Relaxed point defects in Cu6Zn3Sn3Se4S8 (Cm)

Each is one defect in a periodic cell, named by the atoms that it adds and removes. Nearby atoms may have rearranged, and its site needn't be the most stable one. Unless it was free, the lattice is the bulk crystal's, which may come from another functional.

One interstitial As atom (AsCu24S32Se16Sn12Zn12, charge -3), relaxed in r2SCAN:
97
Lattice="7.7995 -7.7428 -0.0052 7.7995 7.7428 -0.0052 3.8983 0 16.5707" pbc="T T T"
Cu 11.673 -2.024 0.04
Cu 3.888 2.145 -0.002
Se 3.965 0.005 1.155
S 7.792 0.046 1.245
S 15.521 0.006 1.206
Se 11.683 0.064 1.225
Se 7.876 3.899 1.264
S 11.646 3.901 1.334
Se 7.94 -3.831 1.375
S 11.595 -3.836 1.449
Sn 1.905 -0.146 2.635
Zn 5.958 -0.018 2.592
Zn 13.633 0.031 2.602
Sn 5.821 -3.871 2.79
Zn 9.8 3.784 2.806
Sn 5.842 3.87 2.806
Zn 9.808 -3.969 3.033
Sn 9.682 -0.311 2.98
S 5.794 -1.807 4.112
S 13.72 -1.773 4.085
S 5.91 1.775 4.074
S 13.599 1.828 4.119
S 9.703 -6.034 4.15
S 9.757 1.974 4.185
S 9.752 5.695 4.18
S 9.764 -2.611 4.955
Cu 3.933 1.773 5.267
Cu 7.814 1.97 5.349
Cu 7.702 -5.894 5.393
Cu 3.889 -1.941 5.379
Cu 7.629 -1.873 5.404
Cu 11.886 -1.861 5.402
Cu 11.687 1.951 5.376
Cu 7.813 5.784 5.367
Se 12.462 -3.973 6.442
As 9.761 -4.283 6.617
Se 7.273 -3.894 6.726
Se 7.876 0.04 6.835
Se 3.793 -0.021 6.869
Se 11.603 0.012 6.864
Se 15.678 -0.037 6.857
Se 7.647 3.882 6.877
Se 11.888 3.882 6.871
Sn 9.762 3.922 8.274
Sn 5.847 -0.013 8.384
Sn 13.646 0.022 8.396
Zn 9.731 0.036 8.485
Zn 17.539 0.051 8.493
Zn 13.566 -3.874 8.592
Zn 13.686 3.864 8.62
Sn 10.729 -3.705 9.03
S 9.743 1.971 9.813
S 9.743 5.856 9.834
S 9.647 -5.933 9.944
S 5.805 -1.944 9.928
S 13.66 -1.894 9.933
S 5.858 1.909 9.924
S 13.609 1.952 9.936
S 9.612 -1.632 10.03
Cu 11.641 -5.755 11.085
Cu 11.641 -1.908 11.147
Cu 15.628 -1.777 11.069
Cu 7.833 1.829 11.06
Cu 15.535 1.798 11.136
Cu 11.631 2.077 11.065
Cu 11.639 5.733 11.075
Cu 7.677 -1.742 11.191
Se 7.856 -3.852 12.373
S 11.638 -3.853 12.417
Se 7.859 3.89 12.358
S 11.606 3.9 12.429
Se 3.969 -0.009 12.474
S 15.517 -0.01 12.521
S 7.709 0.08 12.542
Se 11.782 0.094 12.489
Zn 9.801 -3.863 13.873
Sn 13.606 -3.834 13.864
Sn 9.704 0.022 13.946
Sn 17.5 0.013 13.941
Zn 9.771 3.884 13.887
Sn 13.595 3.883 13.857
Zn 5.884 0.044 14
Zn 13.704 0.015 14.006
S 9.755 -5.698 15.336
S 9.773 -2.015 15.316
S 5.844 -1.895 15.325
S 13.653 1.941 15.34
S 9.729 2.044 15.345
S 9.7 5.728 15.333
S 13.65 -1.9 15.358
S 5.842 1.96 15.356
Cu 7.808 -2.072 16.484
Cu 11.7 1.876 16.512
Cu 15.593 2.093 16.528
Cu 11.667 5.896 16.473
Cu 11.691 -5.822 16.55
Cu 11.703 -1.824 16.556

One interstitial As atom (AsCu24S32Se16Sn12Zn12, charge -1), loosely relaxed in r2SCAN:
97
Lattice="7.7995 -7.7428 -0.0052 7.7995 7.7428 -0.0052 3.8983 0 16.5707" pbc="T T T"
Cu 3.8 -2.059 0.038
Cu 11.682 -2.085 -0.002
Cu 7.772 1.812 0.024
Cu 11.647 2.023 0.004
Cu 7.836 -1.87 0.063
Se 7.893 -3.949 1.31
Se 3.952 -0.005 1.314
Se 11.763 -0.03 1.297
Se 7.88 3.876 1.294
S 11.641 -3.909 1.375
S 7.728 -0.018 1.383
S 15.53 -0.028 1.369
S 11.614 3.846 1.385
Sn 5.826 -3.908 2.789
Zn 9.809 -3.922 2.829
Sn 1.905 -0.034 2.813
Zn 5.881 -0.036 2.831
Sn 9.72 -0.013 2.793
Zn 13.687 -0.023 2.82
Sn 5.833 3.838 2.793
Zn 9.774 3.848 2.834
S 9.753 -5.798 4.247
S 9.73 -2.014 4.196
S 5.837 -1.921 4.241
S 13.649 -1.911 4.23
S 5.848 1.847 4.243
S 13.637 1.853 4.241
S 9.729 1.967 4.244
S 9.731 5.725 4.253
Cu 11.676 -1.885 5.339
Cu 7.798 -5.864 5.399
Cu 7.797 -2.016 5.382
Cu 3.893 -1.938 5.419
Cu 3.907 1.92 5.42
Cu 7.781 1.865 5.425
Cu 11.685 1.928 5.404
Cu 7.779 5.753 5.432
Se 11.734 -3.819 6.731
Se 7.763 -3.939 6.826
Se 7.917 -0.098 6.824
Se 11.614 -0.002 6.838
Se 3.792 -0.014 6.869
Se 15.693 -0.043 6.86
Se 7.742 3.806 6.874
Se 11.77 3.855 6.85
Zn 13.634 -3.578 8.278
Sn 5.864 -0.302 8.333
Sn 9.786 -3.959 8.4
Zn 9.765 -0.085 8.443
Sn 13.645 0.095 8.373
Zn 13.698 3.731 8.365
Sn 9.77 3.845 8.442
Zn 9.754 7.687 8.491
S 5.957 -2.255 9.824
S 13.687 -1.81 9.829
S 9.882 1.826 9.85
S 9.507 -5.923 9.888
S 9.798 -1.96 9.857
S 13.611 1.989 9.882
S 9.794 5.819 9.916
S 12.791 -4.82 9.958
As 6.235 1.222 10.382
Cu 11.807 5.725 11.024
Cu 7.861 -1.976 11.095
Cu 11.731 -1.972 11.081
Cu 15.621 -1.818 11.075
Cu 15.45 1.738 11.198
Cu 11.726 2.085 11.169
Cu 8.278 1.743 11.403
Cu 11.036 -5.498 11.47
Se 4.488 0.204 11.958
Se 7.866 3.86 12.422
Se 7.862 -3.947 12.5
S 15.526 -0.072 12.53
Se 11.853 0.027 12.467
S 11.605 3.945 12.481
S 7.989 -0.201 12.59
S 11.462 -3.672 12.688
Sn 17.762 -0.033 13.732
Sn 13.571 -3.903 13.907
Zn 6.026 -0.019 13.872
Sn 13.572 3.855 13.926
Zn 13.778 -0.034 14.002
Zn 9.775 3.911 14.002
Sn 9.887 -0.079 14.06
Zn 9.691 -3.912 14.184
S 5.809 -1.868 15.333
S 5.842 1.83 15.332
S 9.689 -5.843 15.412
S 13.64 -1.936 15.387
S 13.611 1.875 15.383
S 9.744 1.978 15.374
S 9.699 5.75 15.379
S 9.729 -2.006 15.539
Cu 11.675 -5.99 16.509
Cu 7.775 2.033 16.548
Cu 11.65 5.933 16.519

One interstitial As atom (AsCu24S32Se16Sn12Zn12, charge -2, atomic moments summing to 0.7 μB), relaxed in r2SCAN:
97
Lattice="7.7995 -7.7428 -0.0052 7.7995 7.7428 -0.0052 3.8983 0 16.5707" pbc="T T T"
Cu 11.68 -2.005 0.032
Se 3.965 0.01 1.164
S 15.533 0.013 1.23
Se 11.698 0.072 1.238
Se 7.919 -3.826 1.343
S 7.782 0.052 1.257
Se 7.88 3.899 1.272
S 11.649 3.896 1.347
S 11.611 -3.832 1.42
Sn 1.916 -0.172 2.647
Zn 5.951 -0.005 2.612
Zn 13.643 0.049 2.627
Sn 5.826 -3.865 2.795
Zn 9.801 3.769 2.815
Sn 5.841 3.872 2.807
Zn 9.806 -3.952 2.95
Sn 9.686 -0.309 2.958
S 9.735 -5.998 4.11
S 5.786 -1.803 4.119
S 13.711 -1.773 4.095
S 5.889 1.789 4.097
S 13.643 1.849 4.157
S 9.767 1.955 4.193
S 9.75 5.687 4.199
S 9.753 -2.577 4.865
Cu 3.895 1.839 5.333
Cu 7.812 1.961 5.336
Cu 7.815 -5.794 5.416
Cu 3.889 -1.937 5.394
Cu 7.634 -1.839 5.398
Cu 11.858 -1.846 5.394
Cu 11.704 1.952 5.378
Cu 7.805 5.813 5.374
Se 12.446 -3.921 6.469
As 9.745 -4.24 6.591
Se 7.292 -3.842 6.74
Se 7.874 0.049 6.844
Se 7.708 3.882 6.85
Se 3.782 -0.015 6.873
Se 11.593 0.017 6.861
Se 15.68 -0.01 6.859
Se 11.883 3.882 6.877
Sn 9.777 3.903 8.312
Sn 5.837 -0.018 8.383
Sn 13.636 0.008 8.385
Zn 9.733 0.023 8.487
Zn 17.535 0.028 8.498
Zn 5.887 3.848 8.544
Zn 13.659 3.841 8.626
Sn 10.681 -3.785 9.074
S 9.736 1.949 9.827
S 9.737 5.845 9.844
S 5.806 -1.953 9.917
S 13.655 -1.94 9.892
S 5.856 1.921 9.906
S 13.604 1.931 9.931
S 9.623 -5.974 9.98
S 9.598 -1.674 10.009
Cu 11.64 -5.745 11.075
Cu 11.634 -1.964 11.092
Cu 15.61 -1.794 11.07
Cu 7.819 1.834 11.071
Cu 11.631 2.062 11.077
Cu 11.643 5.726 11.078
Cu 7.669 -1.751 11.188
Cu 15.506 1.798 11.162
Se 7.847 -3.852 12.381
S 11.635 -3.861 12.431
Se 7.86 3.887 12.367
S 11.607 3.892 12.431
Se 3.974 -0.009 12.462
S 15.503 -0.025 12.521
S 7.702 0.073 12.534
Se 11.774 0.051 12.46
Zn 9.789 -3.866 13.883
Sn 13.612 -3.835 13.876
Sn 9.703 0.016 13.931
Sn 17.499 0.009 13.926
Zn 9.776 3.885 13.894
Sn 13.589 3.882 13.868
Zn 5.882 0.038 14
Zn 13.685 0.009 14
S 9.75 -5.712 15.33
S 9.766 -2.009 15.315
S 5.846 -1.895 15.334
S 13.649 1.933 15.339
S 9.735 2.033 15.336
S 9.712 5.738 15.332
S 13.65 -1.897 15.362
S 5.839 1.954 15.355
Cu 11.685 -5.834 16.544
Cu 7.81 -2.072 16.498
Cu 11.698 -1.804 16.546
Cu 11.699 1.877 16.516
Cu 15.591 2.096 16.527
Cu 11.672 5.905 16.486
Cu 7.79 2.138 16.551
